Relaxed structures: amorphous Fe69B18Al8Hf5

A learned potential made each cell by melting and quenching, and DFT then relaxed it at 0 K.

A cell of the glass, with its volume free (8 Al, 18 B, 69 Fe and 5 Hf atoms), relaxed in r2SCAN:
100
Lattice="10.41 0 0 0 10.41 0 0 0 10.41" pbc="T T T"
Hf 6.755 0.653 0.043
B 2.957 0.438 0.181
Fe 8.458 4.854 0.179
Fe 2.06 6.205 0.293
B 7.408 8.699 0.384
Fe 0.232 8.038 0.456
Fe 6.163 6.286 0.555
Fe 9.602 1.339 0.736
Fe 5.394 8.592 0.803
Al 2.813 8.68 1.001
Fe 1.638 1.65 1.254
B 5.461 2.172 1.277
Fe 8.93 9.547 1.35
Fe 10.178 5.914 1.372
Fe 4.443 0.265 1.498
Fe 7.649 2.876 1.454
Fe 2.785 3.779 1.577
B 7.091 4.893 1.71
Fe 7.949 7.171 1.897
Fe 5.276 4.013 1.991
Fe 10.336 3.488 2.098
B 1.487 5.086 2.184
Hf 3.865 6.371 2.279
B 8.17 0.88 2.407
Al 0.671 9.49 2.432
Fe 1.456 7.122 2.626
B 5.891 7.655 2.642
Fe 6.665 9.588 2.645
B 4.53 8.834 2.665
Fe 3.86 2.153 2.77
Fe 6.258 1.546 3.022
Fe 8.64 4.914 3.046
B 8.562 2.64 3.136
Fe 10.183 1.223 3.285
Fe 6.232 5.796 3.353
Fe 2.143 0.685 3.464
Fe 1.696 3.083 3.634
Fe 9.754 7.405 3.621
Fe 2.742 8.699 3.856
Fe 8.85 9.622 3.904
Fe 4.451 0.076 4.011
Fe 0.5 5.31 4.092
Fe 6.876 3.679 4.162
Al 4.158 4.135 4.214
Fe 7.402 7.659 4.215
Fe 7.937 1.392 4.632
B 1.303 7.334 4.637
Fe 4.965 8.02 4.656
Fe 9.666 3.208 4.776
Fe 3.051 6.235 5.071
Fe 6.516 9.981 5.136
Fe 0.528 9.417 5.161
B 2.563 10.342 5.3
B 9.625 0.761 5.404
Fe 3.33 1.955 5.49
Fe 8.369 5.794 5.503
Fe 1.081 1.543 5.573
B 9.107 7.835 5.619
Al 5.801 1.867 5.73
Fe 5.54 5.826 5.651
Fe 1.816 4.133 5.827
B 10.101 4.682 6.164
Fe 0.435 6.612 6.365
Al 2.394 8.262 6.396
Fe 8.568 9.585 6.443
Fe 4.3 9.972 6.377
Fe 7.738 3.669 6.457
Fe 6.821 7.857 6.514
Fe 4.57 3.807 6.622
B 10.254 0.391 6.971
Fe 8.25 1.409 7.114
Fe 10.237 2.828 7.166
Fe 2.008 0.191 7.438
Fe 4.624 7.782 7.367
B 0.755 4.707 7.594
Fe 8.723 7.273 7.642
Al 6.358 10.305 7.682
Fe 2.269 2.833 7.784
Hf 2.969 5.649 7.837
Fe 0.198 8.838 7.83
Fe 4.219 1.448 7.909
Fe 6.268 2.542 8.126
Fe 9.106 4.976 8.084
Hf 6.345 5.553 8.274
B 4.52 3.578 8.606
Fe 0.163 1.219 8.859
Fe 2.185 8.115 8.903
Fe 0.38 6.394 8.996
Fe 6.456 8.248 9.026
Fe 8.767 9.745 9.135
Al 8.53 2.746 9.228
Fe 4.113 9.738 9.212
B 2.262 1.37 9.318
Fe 4.218 7.181 9.764
Hf 0.9 3.754 9.917
Fe 8.53 7.142 9.932
Fe 1.12 10.038 10.116
Fe 6.237 3.632 10.219
Fe 3.991 2.288 10.263
Al 4.1 4.841 10.301

A cell of the glass, with its volume free (8 Al, 18 B, 69 Fe and 5 Hf atoms), relaxed in r2SCAN:
100
Lattice="10.424 0 0 0 10.424 0 0 0 10.424" pbc="T T T"
Fe 6.861 5.568 0.03
B 8.764 6.66 0.044
Fe 5.162 7.576 0.075
Fe 1.592 8.641 0.088
Fe 9.325 10.389 0.141
Fe 4.33 5.162 0.222
B 0.483 3.116 0.376
Fe 1.933 4.704 0.575
Fe 7.819 8.486 0.628
Fe 4.647 0.616 0.92
Hf 1.796 0.744 0.871
Fe 6.003 3.298 0.865
Fe 9.721 4.901 0.936
Fe 7.297 0.857 1.169
Fe 2.882 7.023 1.223
Al 10.067 7.962 1.353
Fe 3.612 3.144 1.548
Fe 9.834 1.833 1.586
B 7.699 4.566 1.612
Fe 8 6.635 2.096
Fe 3.692 9.107 2.132
Fe 6.274 9.316 2.242
Fe 0.906 6.11 2.411
Al 5.184 7.005 2.514
Fe 7.769 2.855 2.601
Fe 5.449 1.957 2.676
Fe 1.267 3.462 2.716
Fe 5.907 4.651 2.805
Fe 3.251 5.182 2.825
Fe 1.269 9.132 2.794
Fe 8.89 9.684 2.767
Fe 3.125 1.29 2.966
B 4.793 0.042 3.264
Fe 9.273 4.775 3.331
B 8.83 1.242 3.379
B 9.749 2.749 3.405
Fe 0.545 0.979 3.617
Fe 6.934 0.627 3.87
Fe 2.821 7.365 3.852
Fe 9.701 7.388 3.863
Fe 4.237 3.386 4.141
B 7.382 4.363 4.204
B 6.338 2.803 4.343
Fe 7.097 6.456 4.256
B 10.306 9.51 4.421
Fe 2.795 9.998 4.473
Fe 0.849 5.721 4.833
Fe 4.659 6 4.806
Fe 7.96 8.716 4.913
Fe 2.427 2.114 4.991
Fe 8.327 2.724 4.953
Hf 5.17 8.692 4.961
Fe 4.817 1.131 5.121
Fe 0.304 3.1 5.166
Fe 1.155 8.103 5.412
Fe 8.893 0.48 5.471
Fe 2.622 4.481 5.586
B 6.757 10.384 5.702
Fe 6.036 4.31 5.768
Hf 8.914 5.141 6.01
Fe 0.985 0.283 6.052
B 9.951 9.176 6.087
B 3.046 0.854 6.446
Fe 3.019 6.838 6.413
Fe 6.785 1.808 6.544
Al 6.663 6.75 6.641
B 0.809 4.397 6.734
B 4.208 5.142 6.684
Fe 3.133 9.202 6.746
Fe 9.068 7.72 7.088
Fe 1.512 2.487 7.208
Al 9.317 2.457 7.252
Fe 7.146 9.273 7.286
Hf 4.268 2.851 7.37
Fe 0.698 6.322 7.434
Al 5.022 0.188 7.537
Fe 7.097 3.889 7.889
Fe 5.03 8.143 7.943
Fe 9.748 10.251 7.856
Fe 2.508 4.806 8.041
Fe 1.234 8.592 7.953
Fe 5.209 5.644 8.345
Fe 2.205 0.513 8.381
Fe 7.766 0.937 8.571
Fe 8.817 5.63 8.683
Fe 0.256 4.114 8.843
Fe 7.178 7.467 8.987
Al 3.035 6.995 9.054
B 8.218 9.376 9.056
Fe 0.123 1.648 9.287
Fe 9.728 8.124 9.305
B 5.687 3.984 9.416
B 0.601 10.012 9.429
B 3.829 1.151 9.451
Fe 5.771 1.881 9.452
Al 2.439 2.861 9.542
Fe 3.664 9.417 9.654
Al 6.164 9.76 9.799
Fe 0.691 6.388 9.959
Hf 8.385 3.03 10.093

A cell of the glass, with its volume free (8 Al, 18 B, 69 Fe and 5 Hf atoms), relaxed in r2SCAN:
100
Lattice="10.4382 0 0 0 10.4382 0 0 0 10.4382" pbc="T T T"
Fe 1.37 6.209 0.45
B 4.978 6.799 0.401
Fe 8.63 9.004 0.381
Fe 4.904 8.821 0.503
Fe 0.37 2.532 0.75
Fe 4.939 3.125 0.682
Fe 8.868 5.044 0.785
Fe 7.043 7.215 0.987
Fe 4.065 0.691 1.179
B 0.425 4.625 1.201
Fe 7.306 3.386 1.525
Fe 2.472 4.097 1.581
Fe 2.645 9.229 1.609
Fe 3.255 6.798 1.718
Fe 8.595 1.143 1.779
Fe 6.732 9.647 1.774
Fe 0.299 10.123 1.799
Fe 5.181 5.23 1.862
Fe 2.079 1.454 2.112
Hf 9.85 7.189 2.078
Al 6.017 1.47 2.448
B 8.796 9.456 2.372
B 0.041 1.576 2.494
B 4.787 9.592 2.458
Fe 5.216 7.545 2.831
Fe 1.417 5.577 2.962
Fe 7.657 5.578 2.981
Fe 3.841 2.81 3.201
Hf 9.896 3.727 3.187
Fe 7.553 8.057 3.375
B 1.72 9.939 3.411
Fe 6.02 3.814 3.613
Fe 1.853 7.851 3.624
Fe 3.606 0.121 3.752
Fe 7.673 0.085 3.831
B 9.476 1.335 3.905
Fe 3.715 5.534 3.85
Fe 7.75 2.391 4.217
Fe 1.038 1.313 4.311
Hf 10.062 9.171 4.444
Fe 10.291 6.109 4.542
Fe 5.667 9.357 4.455
Fe 1.995 3.851 4.675
Fe 5.981 6.036 4.746
Fe 5.426 1.603 4.814
B 1.965 6.122 4.961
Al 8.229 6.892 5.332
B 7.672 9.111 5.306
Fe 8.336 4.493 5.375
Fe 3.055 1.75 5.463
Fe 4.564 3.935 5.626
Hf 3.812 7.841 5.591
Fe 2.036 9.859 5.661
B 4.306 0.036 5.881
Fe 8.917 0.566 5.863
Fe 10.096 2.602 5.885
Fe 0.926 7.528 6.219
Fe 6.638 0.17 6.374
B 1.215 1.238 6.398
Fe 6.938 2.832 6.519
Al 0.573 4.888 6.582
B 5.064 5.934 6.588
Fe 6.415 7.859 6.594
Fe 3.007 5.582 6.717
Fe 8.923 8.634 6.9
Fe 4.791 1.828 7.154
Al 2.568 3.264 7.292
Fe 6.883 5.289 7.383
Fe 9.235 6.275 7.473
Fe 8.973 3.799 7.673
Fe 0.25 10.156 7.655
Fe 2.64 0.773 7.913
Fe 2.323 8.779 7.923
Fe 8.461 1.517 8.006
Fe 4.756 4.242 8.066
B 0.139 7.953 8.075
B 6.402 1.163 8.244
Hf 5.041 9.469 8.211
Fe 4.815 6.742 8.443
Al 0.41 2.164 8.496
Fe 1.558 6.465 8.469
Fe 7.672 9.831 8.49
B 9.385 8.834 8.926
Fe 6.597 3.109 9.027
Fe 7.279 7.396 8.954
B 8.319 5.137 9.115
Fe 4.578 1.33 9.449
Fe 0.196 4.601 9.37
Fe 9.553 6.849 9.779
Fe 9.646 0.468 9.936
Fe 3.173 7.731 9.904
B 3.358 9.874 9.893
Al 2.632 2.707 10.008
Fe 8.759 2.903 10.011
Al 3.592 5.232 10.048
Fe 6.433 5.251 10.132
Fe 1.668 0.485 10.154
Al 0.802 8.637 10.185
B 6.725 9.102 10.185
Fe 6.869 0.909 10.362

A cell of the glass, with its volume free (8 Al, 18 B, 69 Fe and 5 Hf atoms), relaxed in r2SCAN:
100
Lattice="10.4047 0 0 0 10.4047 0 0 0 10.4047" pbc="T T T"
Fe 8.36 0.32 0.023
B 3.675 6.316 0.041
Hf 2.679 1.145 0.16
Fe 8.97 2.955 0.156
Fe 6.553 3.946 0.215
Fe 8.639 8.196 0.314
Fe 2.835 8.412 0.669
Al 6.265 8.841 0.728
Fe 0.44 7.386 0.854
Al 5.484 1.835 1.03
Fe 0.169 4.496 0.954
Fe 4.353 4.501 1.021
Fe 0.104 1.326 1.127
Fe 2.162 5.898 1.331
B 9.76 9.679 1.33
Fe 4.36 10.085 1.554
B 6.126 5.456 1.674
B 9.185 6.52 1.724
Fe 4.59 6.989 1.817
Fe 7.772 2.078 1.991
Fe 2.072 3.434 2.038
Fe 8.094 4.702 2.006
Fe 7.302 7.153 2.149
Fe 1.402 9.674 2.092
Fe 7.737 9.973 2.27
B 3.691 1.446 2.418
B 3.527 8.611 2.653
Fe 9.943 2.832 2.941
Fe 5.973 3.6 2.862
Fe 9.701 8.207 2.864
Fe 1.844 7.567 3.149
Fe 9.77 0.261 3.185
Fe 1.66 1.427 3.236
Fe 5.67 8.754 3.229
Al 3.435 5.213 3.409
Hf 0.232 5.411 3.38
Fe 5.677 0.922 3.482
Fe 5.897 5.831 3.736
Fe 3.385 10.297 3.779
Fe 3.932 2.687 4.016
Fe 8.137 3.952 4.294
Fe 8.258 6.598 4.268
Al 7.919 1.382 4.413
Fe 7.91 9.127 4.51
Fe 3.786 7.774 4.585
Fe 1.709 3.643 4.728
Al 1.137 9.645 4.75
B 5.032 9.744 4.871
B 10.043 3.555 5.016
Fe 10.362 1.539 5.09
Fe 2.096 6.211 5.199
Fe 10.291 7.463 5.19
B 4.475 1.002 5.305
Fe 5.959 2.976 5.379
Al 6.065 7.687 5.471
Fe 2.448 1.462 5.604
Fe 4.533 5.421 5.826
Fe 7.047 5.347 5.902
Fe 9.768 5.279 6.079
Fe 3.531 9.656 6.251
Fe 9.159 10.334 6.266
Hf 6.435 0.16 6.615
Fe 8.298 7.73 6.638
Fe 1.746 8.016 6.593
Fe 3.881 3.257 6.685
Fe 0.608 2.903 6.803
Hf 8.31 2.807 6.892
B 10.259 8.651 6.871
Al 3.875 7.353 7.231
Al 1.153 0.265 7.359
B 5.732 2.343 7.437
Hf 1.88 5.168 7.438
Fe 4.016 1.054 7.709
Fe 6.201 6.917 7.826
Fe 6.135 4.253 7.907
Fe 8.197 5.533 7.942
B 4.856 9.3 7.953
B 8.201 0.549 8.227
Fe 10.16 6.921 8.291
B 0.923 8.611 8.337
Fe 2.1 2.494 8.417
Fe 9.281 9.275 8.499
Fe 4.343 5.414 8.742
Fe 2.856 9.385 8.662
Fe 10.158 4.129 8.752
B 8.12 7.396 8.845
Fe 6.934 9.112 8.823
Fe 10.038 1.464 8.903
Fe 6.903 1.888 9.146
B 7.947 3.903 9.081
Fe 2.169 7.088 9.201
Fe 4.528 2.908 9.294
Fe 4.64 7.94 9.549
Fe 5.101 0.113 9.639
B 0.723 5.766 9.798
Fe 2.354 4.33 9.923
Fe 0.653 9.645 10.073
B 0.794 2.834 10.152
Fe 8.913 5.761 10.197
Fe 6.477 6.418 10.186
